Relaxed crystal structures

InGaPS (P-3m1), relaxed in r2SCAN+rVV10:
{"group": "P-3m1", "cell": {"a": 3.87, "c": 14.434}, "sites": [["Ga", "2c", 0, 0, 0.0849], ["P", "2d", "1/3", "2/3", 0.1431], ["In", "2d", "1/3", "2/3", 0.3157], ["S", "2d", "2/3", "1/3", 0.395]]}

InSnSBr (Pmn21), relaxed in r2SCAN+rVV10:
{"group": "Pmn2_1", "cell": {"a": 4.062, "b": 11.759, "c": 4.641}, "sites": [["Sn", "2a", 0, 0.1208, 0.08], ["S", "2a", 0, 0.9042, -0.0515], ["In", "2a", 0, 0.6647, 0.3456], ["Br", "2a", 0, 0.4007, 0.4039]]}

InSiHS (P-3m1), relaxed in r2SCAN+rVV10:
{"group": "P-3m1", "cell": {"a": 3.871, "c": 13.173}, "sites": [["In", "2c", 0, 0, 0.1059], ["S", "2d", "1/3", "2/3", 0.1949], ["H", "2d", "2/3", "1/3", 0.3597], ["Si", "2d", "2/3", "1/3", 0.473]]}

InSiHS (Pmn21), relaxed in r2SCAN+rVV10:
{"group": "Pmn2_1", "cell": {"a": 3.856, "b": 13.601, "c": 6.614}, "sites": [["In", "2a", 0, 0.1014, 0], ["In", "2a", 0, 0.8964, 0.0021], ["Si", "2a", 0, 0.5358, 0.347], ["Si", "2a", 0, 0.5355, 0.9875], ["H", "2a", 0, 0.6411, 0.9254], ["H", "2a", 0, 0.6416, 0.4081], ["S", "2a", 0, 0.1914, 0.6674], ["S", "2a", 0, 0.8114, 0.6657]]}

SiH (P21/m), relaxed in r2SCAN+rVV10:
{"group": "P2_1/m", "cell": {"a": 6.432, "b": 3.886, "c": 4.826, "beta": 109.33}, "sites": [["Si", "2e", 0.0939, 0.25, 0.1112], ["Si", "2e", 0.4605, 0.25, 0.1101], ["H", "2e", 0.0982, 0.25, 0.4224], ["H", "2e", 0.6119, 0.25, 0.4209]]}

InSiHS (P21/m), relaxed in r2SCAN+rVV10:
{"group": "P2_1/m", "cell": {"a": 6.662, "b": 3.862, "c": 26.835, "beta": 94.79}, "sites": [["Si", "2e", 0.935, 0.25, 0.0179], ["Si", "2e", 0.5771, 0.25, 0.0178], ["H", "2e", 0.0116, 0.25, 0.0718], ["H", "2e", 0.5364, 0.25, 0.0717], ["S", "2e", 0.302, 0.25, 0.1575], ["S", "2e", 0.8016, 0.75, 0.1556], ["In", "2e", 0.6523, 0.25, 0.2004], ["In", "2e", 0.1485, 0.75, 0.201], ["In", "2e", 0.6869, 0.25, 0.3048], ["In", "2e", 0.185, 0.75, 0.3052], ["S", "2e", 0.3675, 0.25, 0.3489], ["S", "2e", 0.8663, 0.75, 0.3494], ["H", "2e", 0.0603, 0.25, 0.4308], ["H", "2e", 0.5593, 0.75, 0.4307], ["Si", "2e", 0.0787, 0.25, 0.4866], ["Si", "2e", 0.5785, 0.75, 0.4865]]}

In3Si2H2S3 (P21/m), relaxed in r2SCAN+rVV10:
{"group": "P2_1/m", "cell": {"a": 6.637, "b": 3.861, "c": 35.274, "beta": 90.04}, "sites": [["In", "2e", 0.753, 0.75, 0.0403], ["In", "2e", 0.2447, 0.25, 0.0388], ["S", "2e", 0.4139, 0.75, 0.0718], ["S", "2e", 0.9159, 0.25, 0.0745], ["H", "2e", 0.1561, 0.75, 0.1374], ["H", "2e", 0.6764, 0.75, 0.1373], ["Si", "2e", 0.0958, 0.75, 0.1781], ["Si", "2e", 0.737, 0.75, 0.1781], ["Si", "2e", 0.237, 0.25, 0.2055], ["Si", "2e", 0.5958, 0.25, 0.2053], ["H", "2e", 0.1775, 0.25, 0.2463], ["H", "2e", 0.6566, 0.25, 0.2461], ["S", "2e", 0.918, 0.25, 0.3115], ["S", "2e", 0.4176, 0.75, 0.31], ["In", "2e", 0.5817, 0.25, 0.3441], ["In", "2e", 0.0857, 0.75, 0.3446], ["In", "2e", 0.5826, 0.25, 0.4232], ["In", "2e", 0.0845, 0.75, 0.4236], ["S", "2e", 0.9173, 0.25, 0.4568], ["S", "2e", 0.4187, 0.75, 0.4571]]}

InSiHS (P-3m1), relaxed in r2SCAN+rVV10:
{"group": "P-3m1", "cell": {"a": 3.869, "c": 26.249}, "sites": [["S", "2d", "1/3", "2/3", 0.0577], ["In", "2d", "2/3", "1/3", 0.1022], ["In", "2d", "2/3", "1/3", 0.2085], ["S", "2d", "1/3", "2/3", 0.2531], ["H", "2c", 0, 0, 0.3358], ["Si", "2c", 0, 0, 0.3926], ["Si", "2d", "1/3", "2/3", 0.4198], ["H", "2d", "1/3", "2/3", 0.4766]]}

InSiHS (P21/m), relaxed in r2SCAN+rVV10:
{"group": "P2_1/m", "cell": {"a": 7.655, "b": 3.873, "c": 6.638, "beta": 100.46}, "sites": [["Si", "2e", 0.0612, 0.25, 0.0835], ["S", "2e", 0.3404, 0.25, 0.0852], ["H", "2e", 0.0246, 0.25, 0.2974], ["In", "2e", 0.4431, 0.25, 0.6902]]}
